Relaxed crystal structures

Co2Al9 (P21/c), no spin, relaxed in r2SCAN+rVV10:
{"group": "P2_1/c", "cell": {"a": 6.134, "b": 6.226, "c": 8.461, "beta": 95.14}, "sites": [["Co", "4e", 0.2637, 0.6178, 0.3334], ["Al", "2a", 0, 0, 0], ["Al", "4e", 0.4067, 0.9637, 0.2669], ["Al", "4e", 0.0875, 0.2896, 0.2299], ["Al", "4e", 0.3906, 0.1919, 0.9971], ["Al", "4e", 0.2155, 0.6138, 0.0432]]}
